Relaxed structures from a DFT study of interstitial O near the interface of Si4O5N2 on Si(001)

They can include metastable forms and reference structures, such as a clean host or a free molecule. Learned potentials proposed many of the starting structures, and made any amorphous part.

A periodic cell (H6N22O55Si154), relaxed in HSE06:
237
Lattice="11.5491 0 0 0 11.5491 0 -0.5436 -0.5228 28.8671" pbc="T T T"
O 10.79 7.307 0.113
O 3.308 11.318 0.342
O 0.404 11.363 0.31
O 8.114 7.195 0.499
Si 10.313 11.417 0.518
Si 9.278 3.841 0.571
O 5.174 6.049 0.592
Si 4.951 11.249 0.624
Si 2.189 3.577 0.682
Si 4.558 7.542 0.663
Si 5.171 3.308 0.808
Si 2.263 7.577 1.041
Si 1.852 11.355 1.134
Si 9.582 7.434 1.221
Si 9.565 1.789 1.824
O 5.459 8.074 1.904
Si 5.519 5.255 2.025
Si 9.631 9.609 2.038
Si 5.492 1.475 2.116
Si 1.843 5.52 2.08
Si 1.852 1.83 2.247
Si 9.505 5.439 2.323
Si 5.547 9.669 2.3
Si 1.847 9.429 2.4
Si 7.588 1.714 3.268
Si 11.368 1.854 3.427
Si 7.451 5.585 3.418
Si 7.644 9.639 3.395
Si -0.054 5.508 3.522
Si 3.715 5.573 3.526
Si 3.719 1.733 3.635
Si 11.398 9.466 3.581
Si 3.716 9.591 3.764
Si 7.519 3.64 4.746
Si 7.531 7.595 4.707
Si 7.593 -0.076 4.821
Si 11.393 7.487 4.848
Si 11.394 11.461 4.822
Si 3.735 3.689 4.926
Si 11.427 3.658 4.924
Si 3.731 7.527 4.887
Si 3.659 -0.08 5.072
Si 9.431 7.526 6.149
Si 9.488 -0.108 6.201
Si 5.673 3.665 6.232
Si 9.435 3.689 6.181
Si 1.773 7.532 6.21
Si 5.673 7.554 6.192
Si 5.679 11.427 6.233
Si 1.695 -0.101 6.285
Si 1.797 3.666 6.274
Si 1.735 9.477 7.548
Si 9.463 9.476 7.516
Si 5.651 1.762 7.609
Si 9.471 1.786 7.586
Si 1.773 5.624 7.595
Si 5.671 5.625 7.559
Si 9.439 5.623 7.551
Si 5.642 9.48 7.558
Si 1.762 1.777 7.653
Si 3.714 1.746 8.947
Si 3.724 5.631 8.928
Si 11.374 5.63 8.932
Si 3.674 9.495 8.879
Si 7.559 9.49 8.917
Si 11.377 9.486 8.907
Si -0.166 1.779 8.97
Si 7.557 1.756 8.959
Si 7.553 5.629 8.957
Si -0.157 -0.163 10.317
Si 3.683 -0.176 10.298
Si 7.542 -0.163 10.33
Si -0.159 3.697 10.3
Si 3.707 3.677 10.271
Si 7.538 3.682 10.282
Si -0.158 7.588 10.274
Si 3.679 7.597 10.26
Si 7.548 7.583 10.285
Si 9.453 3.646 11.62
Si 1.787 3.66 11.635
Si 5.617 3.684 11.636
Si 9.479 7.611 11.63
Si 5.599 7.663 11.614
Si 1.78 -0.172 11.69
Si 5.585 -0.165 11.672
Si 9.474 -0.155 11.688
Si 1.761 7.562 11.655
Si 9.496 5.617 12.838
Si 5.549 5.696 12.845
Si 5.576 1.757 13.019
Si 1.767 5.589 12.958
Si 1.758 1.758 13.056
Si 9.456 1.763 13.055
Si 1.813 9.463 13.081
Si 5.629 9.521 13.118
Si 9.461 9.496 13.079
Si 7.529 5.776 14.031
Si -0.201 5.441 14.245
Si 3.704 5.673 14.301
Si -0.172 1.715 14.436
Si 7.492 1.723 14.379
Si 3.682 1.814 14.432
Si -0.142 9.423 14.401
Si 3.721 9.459 14.526
Si 7.567 9.628 14.518
Si 7.335 3.861 15.273
Si -0.116 7.363 15.525
Si 7.538 7.544 15.576
Si 3.614 3.81 15.737
Si -0.182 -0.227 15.804
Si 3.733 -0.097 15.811
Si -0.26 3.618 15.829
Si 3.741 7.468 15.861
Si 7.621 -0.01 16.059
Si 9.065 3.857 16.742
Si 5.626 4.446 16.779
Si 9.489 7.074 16.761
Si 5.786 6.796 16.928
Si 1.695 6.873 16.919
Si 1.746 0.192 17.017
H 1.733 1.691 17.015
Si 1.706 4.37 17.057
Si 5.57 -0.032 17.31
N 9.29 5.424 17.405
Si 9.681 -0.033 17.472
O 8.291 2.757 17.765
O 1.391 7.831 18.224
O 5.345 10.12 18.201
O 6.032 3.952 18.326
N 5.638 1.349 18.427
N 9.761 7.631 18.397
O 9.481 10.229 18.437
O 10.23 1.114 18.541
O 1.974 3.712 18.545
O 6.284 6.979 18.484
Si 6.891 2.602 18.596
Si 9.689 6.01 18.938
Si 1.836 -0.049 19.353
Si 9.385 8.937 19.401
O 11.115 5.447 19.459
Si 4.417 9.948 19.546
N 3.55 -0.097 19.607
O 3.412 8.672 19.569
Si 1.806 8.371 19.681
Si 4.527 1.326 19.788
N 1.035 1.489 19.944
Si 7.131 7.075 19.863
Si 10.861 1.313 20.042
Si 1.909 3.042 20.023
N 7.795 8.678 19.988
N 1.183 9.989 20.04
O 7.389 2.326 20.1
N 8.47 5.933 20.11
N 3.466 2.522 20.569
O 1.343 7.104 20.674
O 10.371 9.021 20.737
O 7.547 -0.289 20.797
Si 0.427 5.708 20.812
O 5.408 9.717 20.797
O 10.611 -0.019 20.91
O 10.141 2.477 20.918
H 6.129 6.858 20.907
O 1.308 4.301 20.963
Si 7.011 9.755 21.045
Si 7.031 1.194 21.225
Si -0.102 10.18 21.17
N 5.353 1.168 21.338
Si 8.991 5.649 21.716
N 10.725 5.881 22.02
H 2.898 0.502 22.079
Si 3.86 1.606 22.067
O 8.619 4.155 22.207
Si 9.235 2.668 22.272
O 7.97 1.661 22.452
O 8.046 6.68 22.537
O 7.312 9.272 22.572
O 0.536 10.341 22.662
O 5.58 7.487 23.312
Si 7.178 7.82 23.274
O 3.911 2.045 23.637
O 10.121 2.452 23.595
H 1.263 4.806 23.722
Si 10.919 6.183 23.708
O 10.751 7.77 24.037
H 7.078 4.346 24.232
Si 0.975 10.876 24.155
N 0.805 5.479 24.32
O 3.155 8.106 24.329
O 2.474 -0.063 24.367
O 9.605 5.56 24.448
O 0.005 0.534 24.588
Si 4.642 7.524 24.632
Si 3.536 1.048 24.909
N 7.766 7.748 24.878
Si 10.465 1.657 24.955
N 7.045 4.938 25.048
N 0.829 9.484 25.14
O 4.513 5.991 25.202
Si 8.306 6.083 25.262
Si 10.851 8.753 25.327
O 4.869 0.288 25.425
O 9.735 9.91 25.437
O 9.201 0.918 25.647
Si 2.146 8.498 25.557
N 5.317 8.611 25.793
O 11.03 2.747 25.993
Si 5.636 5.107 26.001
Si 1.28 5.556 25.977
Si 7.001 8.851 25.981
N 7.232 10.57 26.013
O 2.972 1.966 26.116
O 1.76 7.077 26.237
Si 8.867 11.009 26.267
O 2.409 4.478 26.411
Si 5.895 -0.06 26.648
N 5.048 3.664 26.738
O 10.791 7.874 26.675
O 2.919 9.361 26.67
N 8.745 6.128 26.912
Si 3.354 3.293 27.003
N -0.085 5.253 26.995
O 6.134 6.067 27.207
Si 4.423 9.105 27.167
O 6.457 1.32 27.29
Si -0.437 3.607 27.351
Si 10.338 6.491 27.391
O 7.406 8.376 27.481
Si 7.435 6.78 27.785
Si 6.04 2.779 27.907
N 5.073 10.547 27.867
O 9.199 10.97 27.861
O 0.666 2.883 28.267
O 9.805 3.556 28.258
O 4.381 7.929 28.259
O 7.373 3.458 28.532
H 1.123 7.265 28.581
N 3.161 3.004 28.72

A periodic cell (H6N22O55Si154, charge +1, net moment 1 μB), relaxed in HSE06:
237
Lattice="11.5491 0 0 0 11.5491 0 -0.5436 -0.5228 28.8671" pbc="T T T"
O 10.791 7.307 0.112
O 0.404 11.363 0.325
O 3.309 11.322 0.359
O 8.115 7.194 0.498
Si 10.311 11.419 0.514
Si 9.274 3.842 0.562
O 5.174 6.047 0.597
Si 4.954 11.254 0.619
Si 2.189 3.575 0.675
Si 4.564 7.543 0.662
Si 5.17 3.306 0.799
Si 2.266 7.576 1.037
Si 1.852 11.356 1.139
Si 9.582 7.432 1.214
Si 9.563 1.792 1.828
O 5.463 8.075 1.906
Si 5.522 5.252 2.025
Si 9.626 9.608 2.041
Si 5.496 1.478 2.121
Si 1.847 5.52 2.085
Si 1.85 1.835 2.257
Si 9.507 5.438 2.322
Si 5.548 9.668 2.306
Si 1.847 9.421 2.407
Si 7.59 1.715 3.271
Si 11.366 1.857 3.429
Si 7.455 5.583 3.417
Si 7.644 9.641 3.4
Si -0.054 5.505 3.52
Si 3.718 5.565 3.527
Si 3.721 1.731 3.634
Si 11.394 9.471 3.58
Si 3.713 9.588 3.768
Si 7.533 7.595 4.709
Si 7.595 -0.075 4.827
Si 11.394 -0.088 4.83
Si 7.521 3.641 4.751
Si 11.396 7.487 4.849
Si 3.735 3.687 4.933
Si 11.426 3.661 4.931
Si 3.734 7.521 4.892
Si 3.662 -0.084 5.078
Si 9.432 7.527 6.148
Si 9.487 -0.106 6.207
Si 5.675 3.664 6.234
Si 9.435 3.689 6.184
Si 1.775 7.533 6.21
Si 5.677 7.553 6.192
Si 5.681 11.427 6.237
Si 1.695 -0.1 6.289
Si 1.798 3.665 6.277
Si 9.466 9.476 7.517
Si 5.651 1.764 7.613
Si 9.473 1.788 7.59
Si 1.774 5.624 7.596
Si 5.669 5.624 7.56
Si 9.442 5.624 7.55
Si 1.74 9.476 7.552
Si 5.643 9.479 7.56
Si 1.763 1.778 7.658
Si 3.726 5.633 8.928
Si 11.375 5.632 8.931
Si 3.679 9.494 8.882
Si 7.561 9.489 8.917
Si 11.377 9.487 8.906
Si 3.716 1.746 8.95
Si -0.165 1.778 8.972
Si 7.559 1.755 8.96
Si 7.555 5.631 8.954
Si -0.153 -0.163 10.316
Si 3.685 -0.175 10.299
Si 7.544 -0.163 10.329
Si -0.156 3.698 10.297
Si 3.706 3.679 10.27
Si 7.539 3.684 10.279
Si -0.155 7.588 10.272
Si 3.679 7.595 10.26
Si 7.548 7.582 10.282
Si 9.455 3.646 11.616
Si 1.788 3.661 11.636
Si 5.618 3.685 11.634
Si 9.48 7.612 11.627
Si 5.601 7.663 11.613
Si 1.78 -0.173 11.691
Si 5.588 -0.165 11.672
Si 9.476 -0.156 11.684
Si 1.763 7.564 11.655
Si 9.497 5.618 12.832
Si 5.546 5.695 12.842
Si 5.577 1.759 13.016
Si 9.458 1.762 13.05
Si 1.767 5.591 12.954
Si 1.759 1.758 13.053
Si 1.815 9.463 13.081
Si 5.63 9.521 13.116
Si 9.462 9.496 13.075
Si 7.529 5.776 14.029
Si -0.201 5.44 14.244
Si 3.702 5.674 14.302
Si -0.171 1.714 14.435
Si 7.495 1.722 14.377
Si 3.683 1.814 14.432
Si -0.142 9.423 14.401
Si 3.722 9.46 14.526
Si 7.569 9.629 14.516
Si 7.335 3.861 15.268
Si -0.116 7.363 15.523
Si 7.538 7.545 15.571
Si 3.614 3.809 15.734
Si -0.18 -0.227 15.802
Si 3.733 -0.097 15.811
Si -0.258 3.618 15.825
Si 3.741 7.47 15.86
Si 7.622 -0.009 16.057
Si 9.064 3.857 16.742
Si 5.627 4.447 16.777
Si 9.489 7.072 16.762
Si 5.787 6.798 16.928
Si 1.694 6.873 16.921
Si 1.747 0.192 17.02
H 1.73 1.692 17.005
Si 1.708 4.37 17.058
Si 5.57 -0.031 17.312
N 9.29 5.423 17.401
Si 9.683 -0.033 17.474
O 8.29 2.756 17.759
O 1.389 7.833 18.22
O 5.346 10.12 18.197
O 6.035 3.952 18.319
N 5.638 1.351 18.424
N 9.759 7.631 18.393
O 9.48 10.226 18.431
O 10.231 1.115 18.539
O 1.975 3.708 18.541
O 6.288 6.979 18.479
Si 6.891 2.601 18.596
Si 9.689 6.01 18.939
Si 1.837 -0.049 19.357
Si 9.384 8.937 19.4
O 11.116 5.449 19.454
Si 4.417 9.947 19.544
N 3.551 -0.097 19.603
O 3.412 8.672 19.561
Si 1.807 8.372 19.68
Si 4.528 1.327 19.789
N 1.035 1.488 19.942
Si 7.131 7.076 19.863
Si 10.861 1.313 20.043
Si 1.909 3.042 20.023
N 7.794 8.678 19.987
N 1.184 9.989 20.039
O 7.391 2.326 20.098
N 8.469 5.933 20.109
N 3.466 2.522 20.567
O 1.343 7.104 20.669
O 10.372 9.02 20.733
O 7.547 -0.289 20.794
Si 0.427 5.708 20.809
O 5.409 9.717 20.794
O 10.61 -0.02 20.907
O 10.141 2.478 20.916
H 6.125 6.858 20.905
O 1.307 4.301 20.958
Si 7.011 9.756 21.044
Si 7.032 1.194 21.224
Si -0.102 10.179 21.169
N 5.353 1.169 21.336
Si 8.99 5.648 21.715
N 10.725 5.881 22.017
H 2.898 0.504 22.077
Si 3.861 1.608 22.067
O 8.619 4.156 22.206
Si 9.236 2.669 22.27
O 7.971 1.661 22.451
O 8.046 6.679 22.537
O 7.312 9.273 22.572
O 0.535 10.338 22.661
O 5.58 7.487 23.312
Si 7.178 7.821 23.272
O 3.913 2.044 23.638
O 10.123 2.453 23.593
H 1.267 4.807 23.722
Si 10.92 6.182 23.705
O 10.752 7.769 24.038
H 7.073 4.349 24.23
Si 0.975 10.875 24.152
N 0.805 5.478 24.319
O 3.154 8.11 24.332
O 2.475 -0.067 24.366
O 9.606 5.559 24.448
O 0.006 0.533 24.587
Si 4.641 7.526 24.63
Si 3.536 1.046 24.906
N 7.766 7.748 24.878
Si 10.468 1.657 24.95
N 7.044 4.938 25.049
N 0.828 9.485 25.143
O 4.511 5.994 25.204
Si 8.306 6.082 25.258
Si 10.851 8.753 25.327
O 4.868 0.288 25.427
O 9.735 9.909 25.439
O 9.204 0.921 25.649
Si 2.144 8.498 25.559
N 5.318 8.612 25.795
O 11.035 2.745 25.991
Si 5.635 5.11 25.999
Si 1.279 5.557 25.974
Si 7.003 8.85 25.98
N 7.234 10.571 26.017
O 2.971 1.961 26.117
O 1.758 7.077 26.24
Si 8.869 11.012 26.263
O 2.406 4.477 26.415
Si 5.897 -0.059 26.645
N 5.046 3.666 26.737
O 10.789 7.876 26.677
O 2.916 9.358 26.678
N 8.744 6.126 26.911
Si 3.352 3.291 26.994
N -0.086 5.253 26.997
O 6.13 6.063 27.212
Si 4.423 9.106 27.165
O 6.459 1.32 27.292
Si -0.439 3.607 27.345
Si 10.336 6.491 27.387
O 7.406 8.376 27.483
Si 7.433 6.779 27.782
Si 6.039 2.78 27.898
N 5.072 10.549 27.869
O 9.203 10.975 27.861
O 0.657 2.883 28.273
O 9.801 3.551 28.253
O 4.386 7.936 28.266
O 7.365 3.461 28.538
H 1.118 7.268 28.582
N 3.159 3.001 28.719

A periodic cell (H12N44O109Si308), relaxed in HSE06:
473
Lattice="11.5491 11.5491 0 -11.5491 11.5491 0 -0.5436 -0.5228 28.8671" pbc="T T T"
O -0.755 18.857 0.117
O -0.64 7.279 0.156
O 3.303 11.317 0.343
O -11.147 11.359 0.315
O 0.391 11.357 0.331
O -8.242 11.319 0.354
Si -1.25 11.42 0.527
Si 10.311 11.415 0.519
O -3.432 18.735 0.496
Si -2.254 3.831 0.566
O 5.185 6.044 0.592
Si 4.945 11.238 0.621
Si -6.601 11.258 0.641
Si -2.267 15.389 0.58
O 5.135 17.583 0.618
Si 2.193 3.573 0.665
Si -6.989 7.543 0.678
Si 4.571 7.537 0.667
Si 2.189 15.117 0.682
Si 5.17 14.838 0.834
Si -6.368 14.859 0.807
Si -2.076 7.447 1
Si 2.273 7.58 1.019
Si 1.847 11.349 1.139
Si -9.701 11.357 1.141
Si 2.263 19.13 1.067
Si -1.968 18.982 1.222
Si -1.99 13.34 1.835
Si 9.569 13.335 1.823
O -6.005 8.079 1.858
O 5.472 8.067 1.909
Si 1.815 5.528 2.047
Si -1.983 9.573 1.978
Si -6.037 16.802 2.03
Si -1.93 21.157 2.038
Si -6.059 13.031 2.126
Si 5.486 13.002 2.132
Si 5.474 16.787 2.052
Si 1.823 17.064 2.08
Si -2.157 5.513 2.224
Si -9.701 13.384 2.244
Si -6.005 9.669 2.304
Si 5.538 9.664 2.302
Si 1.845 13.374 2.251
Si -2.057 16.991 2.329
Si 1.832 9.417 2.39
Si 1.831 20.983 2.412
Si -3.966 13.27 3.275
Si 7.585 13.262 3.266
Si -0.185 1.858 3.423
Si -4.143 5.596 3.42
Si -0.135 5.556 3.435
Si -3.921 9.646 3.4
Si 7.634 9.642 3.397
Si -0.187 13.405 3.43
Si -4.108 17.139 3.424
Si 3.686 5.569 3.508
Si -0.195 9.447 3.527
Si -0.07 17.057 3.526
Si 3.677 17.111 3.542
Si -7.838 13.282 3.635
Si 3.709 13.272 3.642
Si -0.167 21.019 3.584
Si -7.842 9.574 3.761
Si 3.698 9.582 3.758
Si -4.039 7.602 4.711
Si 7.519 7.599 4.71
Si 7.508 15.191 4.739
Si -0.182 7.492 4.822
Si -0.178 11.442 4.793
Si -3.961 11.48 4.825
Si 7.586 11.476 4.822
Si 11.386 11.466 4.823
Si -4.04 15.194 4.752
Si -0.161 3.702 4.868
Si 3.715 7.519 4.878
Si -7.833 15.243 4.919
Si -0.132 15.207 4.928
Si 3.718 15.227 4.936
Si -0.168 19.038 4.85
Si 3.713 19.069 4.896
Si -7.893 11.46 5.063
Si 3.645 11.457 5.071
Si -2.131 7.528 6.142
Si -2.125 3.697 6.168
Si 1.761 3.686 6.238
Si 1.751 7.531 6.189
Si -5.892 7.555 6.197
Si 5.656 7.554 6.186
Si -5.88 11.427 6.231
Si -2.066 11.44 6.197
Si 5.667 11.425 6.229
Si 9.481 11.444 6.201
Si -5.894 15.219 6.226
Si -2.124 15.239 6.183
Si 5.662 15.216 6.228
Si -2.129 19.077 6.151
Si 1.758 19.082 6.215
Si -9.859 11.447 6.277
Si 1.672 11.435 6.268
Si 1.783 15.21 6.281
Si -2.12 5.626 7.545
Si -2.096 9.476 7.512
Si 1.72 9.471 7.538
Si 9.455 9.478 7.516
Si 1.726 21.03 7.549
Si 1.741 1.792 7.627
Si -5.889 5.624 7.56
Si 1.757 5.629 7.582
Si -5.919 9.483 7.56
Si 5.63 9.479 7.555
Si -5.912 13.316 7.603
Si -2.086 13.333 7.585
Si 1.744 13.313 7.645
Si 5.639 13.311 7.604
Si 9.462 13.341 7.578
Si -5.89 17.176 7.557
Si -2.118 17.173 7.552
Si 1.763 17.172 7.597
Si -0.184 5.633 8.926
Si 3.709 5.633 8.918
Si -7.885 9.498 8.879
Si -3.999 9.49 8.914
Si -0.182 9.485 8.903
Si 3.661 9.494 8.871
Si 7.549 9.49 8.913
Si -7.856 13.306 8.931
Si 3.7 13.292 8.939
Si -0.183 17.18 8.933
Si 3.715 17.18 8.928
Si -0.18 21.038 8.907
Si -0.175 1.782 8.96
Si -4.004 5.63 8.953
Si -4.004 13.305 8.952
Si -0.177 13.325 8.97
Si 7.547 13.307 8.952
Si -4.006 17.179 8.953
Si -0.165 -0.158 10.313
Si -4.018 3.683 10.278
Si -0.166 3.699 10.294
Si -7.878 7.598 10.259
Si -4.009 7.583 10.282
Si -0.166 7.588 10.271
Si 3.668 7.597 10.254
Si 7.54 7.583 10.282
Si -7.879 11.383 10.29
Si -4.016 11.387 10.326
Si -0.167 11.384 10.316
Si 3.674 11.372 10.293
Si 7.535 11.388 10.324
Si -7.853 15.23 10.265
Si -4.018 15.231 10.278
Si -0.165 15.245 10.299
Si 3.697 15.223 10.267
Si -0.165 19.139 10.273
Si -2.102 3.647 11.615
Si 1.78 3.662 11.633
Si -2.078 7.61 11.627
Si -5.956 7.664 11.61
Si 5.59 7.663 11.607
Si -5.941 15.235 11.629
Si -2.103 15.195 11.616
Si 1.781 15.208 11.635
Si 5.61 15.233 11.63
Si -2.078 19.16 11.626
Si 1.754 7.562 11.651
Si -9.778 11.381 11.686
Si -5.975 11.39 11.666
Si -2.084 11.393 11.685
Si 1.772 11.376 11.687
Si 5.578 11.386 11.667
Si 9.466 11.397 11.683
Si 1.755 19.112 11.652
Si -2.058 5.617 12.835
Si -6.003 5.696 12.84
Si 5.545 5.696 12.84
Si -2.058 17.166 12.834
Si 1.762 5.59 12.957
Si -5.978 13.31 13.016
Si 5.572 13.308 13.015
Si 1.764 17.139 12.956
Si -2.098 1.765 13.052
Si -9.741 9.465 13.077
Si -5.927 9.525 13.113
Si -2.095 9.495 13.076
Si 1.807 9.461 13.079
Si 5.624 9.522 13.113
Si 9.455 9.497 13.073
Si -9.796 13.309 13.055
Si -2.098 13.312 13.053
Si 1.753 13.304 13.054
Si -4.025 5.778 14.028
Si -4.025 17.326 14.026
Si -0.206 5.443 14.243
Si -0.204 16.99 14.24
Si 3.701 5.673 14.298
Si 3.702 17.224 14.297
Si -0.177 1.715 14.434
Si -0.147 9.42 14.398
Si -4.061 13.276 14.376
Si -0.177 13.259 14.434
Si 7.489 13.277 14.376
Si -7.871 13.364 14.431
Si 3.679 13.364 14.428
Si -0.146 20.973 14.395
Si -7.832 9.461 14.523
Si 3.717 9.459 14.522
Si -3.988 9.628 14.514
Si 7.563 9.628 14.512
Si -4.217 3.865 15.273
Si -4.218 15.413 15.271
Si -0.121 7.363 15.527
Si -0.116 18.913 15.519
Si -4.014 7.544 15.576
Si -4.012 19.092 15.572
Si 3.607 3.812 15.736
Si 3.607 15.361 15.732
Si -0.266 3.62 15.827
Si -11.732 11.321 15.8
Si -0.186 11.317 15.803
Si -7.817 11.453 15.81
Si 3.732 11.452 15.807
Si -0.264 15.166 15.823
Si -7.806 7.47 15.861
Si 3.742 7.469 15.859
Si -3.931 11.541 16.055
Si 7.62 11.54 16.054
Si -2.487 3.862 16.742
Si -2.484 15.408 16.736
Si -2.064 7.077 16.768
Si -5.928 15.994 16.78
Si 5.619 15.997 16.777
Si -2.059 18.625 16.756
Si -5.762 6.797 16.934
Si 5.787 6.795 16.927
Si 1.695 6.874 16.916
Si 1.695 18.425 16.914
Si -9.804 11.742 17.015
Si 1.745 11.742 17.012
H -9.821 13.242 17.009
H 1.726 13.241 17.005
Si 1.701 4.372 17.056
Si 1.701 15.922 17.051
Si -5.979 11.517 17.309
Si 5.571 11.515 17.305
N -2.264 5.427 17.413
N -2.254 16.975 17.4
Si -1.874 11.513 17.47
Si 9.679 11.516 17.466
O -3.26 2.757 17.76
O -3.257 14.307 17.76
O 1.391 7.831 18.222
O -6.196 10.123 18.206
O 5.348 10.119 18.198
O 1.39 19.383 18.221
O -5.513 15.501 18.325
O 6.03 15.5 18.322
N -1.798 7.636 18.405
O -2.086 10.233 18.444
O 9.481 10.23 18.433
N -5.912 12.901 18.423
N 5.64 12.897 18.422
N -1.782 19.182 18.392
O -1.316 1.113 18.535
O 1.975 3.714 18.544
O -5.259 6.98 18.49
O 6.293 6.977 18.481
O -1.314 12.662 18.533
O 1.977 15.261 18.537
Si -4.655 14.149 18.593
Si 6.89 14.151 18.591
Si -1.865 6.014 18.948
Si -1.85 17.561 18.933
Si 1.839 11.502 19.348
Si -2.172 8.942 19.411
Si -9.711 11.503 19.352
Si -2.159 20.487 19.398
O -0.436 5.455 19.464
Si 4.42 9.947 19.544
Si -7.129 9.951 19.548
O -0.424 17.001 19.455
O -8.134 8.675 19.561
O 3.413 8.673 19.567
N -7.997 11.455 19.606
N 3.553 11.451 19.605
Si 1.808 8.373 19.679
Si 1.811 19.923 19.677
Si -7.02 12.88 19.788
Si 4.531 12.874 19.785
N 1.037 1.491 19.942
Si -4.42 7.074 19.876
N 1.04 13.04 19.938
Si -4.408 18.622 19.861
Si -0.687 1.314 20.036
Si 1.91 3.045 20.023
N -3.757 8.676 20.012
N 7.801 8.677 19.987
N -10.361 9.991 20.041
N 1.185 9.991 20.035
Si -0.684 12.866 20.034
Si 1.916 14.592 20.016
N -3.079 5.936 20.126
O -4.151 13.86 20.093
O 7.39 13.878 20.096
N -3.066 17.483 20.108
N -8.082 14.074 20.571
N 3.473 14.074 20.562
O 1.345 7.108 20.673
O -1.177 9.03 20.741
O 1.353 18.655 20.67
O -1.173 20.572 20.734
Si 0.428 5.713 20.816
O -6.146 9.717 20.807
O 5.414 9.715 20.794
O -4.001 11.249 20.83
O 7.55 11.261 20.79
Si 0.439 17.258 20.808
O -1.408 2.478 20.91
H -5.425 6.853 20.919
H 6.14 6.851 20.907
O -0.936 11.537 20.904
O 10.615 11.532 20.907
O -1.404 14.032 20.908
O 1.307 4.303 20.962
Si 7.017 9.755 21.042
O 1.319 15.851 20.957
Si -4.545 9.745 21.073
Si -0.098 10.188 21.167
Si -4.514 12.74 21.229
Si 7.035 12.744 21.219
Si -0.098 21.732 21.17
N -6.193 12.722 21.335
N 5.357 12.715 21.333
Si -2.554 5.653 21.733
Si -2.541 17.201 21.712
N -0.819 5.891 22.027
N -0.807 17.428 22.021
H -8.653 12.056 22.078
H 2.898 12.066 22.079
Si -7.684 13.155 22.069
Si 3.869 13.163 22.064
O -2.919 4.155 22.214
O -2.918 15.71 22.204
Si -2.308 2.666 22.268
Si -2.305 14.222 22.265
O 7.974 13.21 22.446
O -3.574 13.22 22.451
O -3.477 18.237 22.533
O -3.494 6.682 22.562
O -4.262 9.257 22.602
O 7.326 9.278 22.57
O -11.012 10.345 22.665
O 0.547 10.358 22.656
O 5.606 7.483 23.305
Si -4.359 7.809 23.321
Si 7.202 7.824 23.271
O -5.948 7.434 23.381
O -1.412 2.434 23.583
O -7.619 13.579 23.643
O 3.934 13.603 23.633
O -1.412 14.002 23.584
H 1.224 4.736 23.715
Si -0.616 6.174 23.718
H 1.289 16.363 23.736
Si -0.613 17.729 23.71
O -0.786 19.316 24.037
O -0.771 7.754 24.086
Si 0.993 10.89 24.148
Si -10.561 10.872 24.158
H -4.454 15.894 24.224
N 0.827 5.458 24.299
O 3.188 8.119 24.304
N 0.823 17.032 24.332
H -4.494 4.378 24.358
O -1.934 5.55 24.448
O -8.357 8.072 24.374
O -9.057 11.472 24.364
O 2.487 11.509 24.365
O -1.927 17.104 24.448
O 0.027 0.535 24.604
Si 4.665 7.52 24.622
O 0.017 12.089 24.592
Si -6.867 7.515 24.711
N -3.753 7.754 24.923
Si -7.991 12.578 24.913
Si 3.56 12.611 24.908
Si -1.078 13.209 24.947
N -3.762 19.296 24.877
Si -1.074 1.654 24.952
N -4.488 16.483 25.042
N 0.862 9.493 25.125
N 0.846 21.024 25.138
N -4.457 4.958 25.183
O 4.531 5.986 25.189
Si -3.189 6.099 25.317
Si -3.227 17.627 25.26
Si -0.685 20.298 25.328
O -6.959 6.034 25.398
Si -0.655 8.76 25.358
O 9.752 9.909 25.438
O -6.659 11.818 25.432
O 4.883 11.831 25.419
Si 2.175 8.498 25.533
O -1.782 9.906 25.471
Si -9.387 8.494 25.575
O -2.346 12.464 25.624
O 9.21 12.463 25.643
N -6.199 8.629 25.839
N 5.336 8.601 25.792
Si 1.326 5.539 25.947
O -0.529 2.761 25.983
Si -4.516 8.839 26.044
Si 7.018 8.844 25.981
N -4.295 10.561 26.044
N 7.243 10.564 26.014
O -0.529 14.3 25.994
Si -5.899 16.649 25.993
Si 1.292 17.108 25.993
O -8.553 13.49 26.124
O 3.019 13.535 26.119
Si -5.826 5.154 26.186
O 1.802 7.063 26.19
Si -2.664 11.016 26.273
Si 8.877 11.006 26.265
O 1.759 18.631 26.262
O 2.452 4.458 26.372
O 2.427 16.036 26.428
Si 5.899 11.476 26.648
O -0.655 7.91 26.726
O 2.937 9.346 26.664
O -8.618 9.377 26.674
Si -5.638 11.478 26.664
N -6.48 15.204 26.732
O -0.754 19.42 26.677
N 5.075 15.238 26.812
N -2.688 6.177 26.936
N -2.793 17.669 26.912
N -0.015 5.247 26.995
Si -8.173 14.827 26.996
Si 3.378 14.858 27.023
N -0.076 16.799 27.005
Si -7.121 9.112 27.192
Si 4.438 9.09 27.166
O -5.406 17.61 27.199
Si -0.412 3.609 27.346
O -5.081 12.863 27.299
O 6.449 12.853 27.301
O -5.257 6.036 27.436
Si -1.097 6.51 27.42
Si -0.43 15.152 27.356
Si -1.203 18.037 27.396
O 7.421 8.368 27.481
O -4.113 8.386 27.556
Si -4.106 18.321 27.782
Si -3.925 6.806 27.949
N -6.468 10.549 27.892
N 5.077 10.535 27.867
O -2.336 11.015 27.865
O 9.204 10.971 27.86
Si -5.494 14.325 27.908
Si 6.05 14.304 27.94
O 0.69 2.851 28.238
O -1.702 3.58 28.283
O -7.199 7.909 28.251
O 4.399 7.917 28.26
O 0.682 14.42 28.254
O -1.723 15.106 28.283
O -4.147 3.423 28.516
H 1.19 7.291 28.538
O -4.161 15.007 28.527
H 1.147 18.817 28.595
N 3.168 14.543 28.736
N -8.376 14.555 28.716
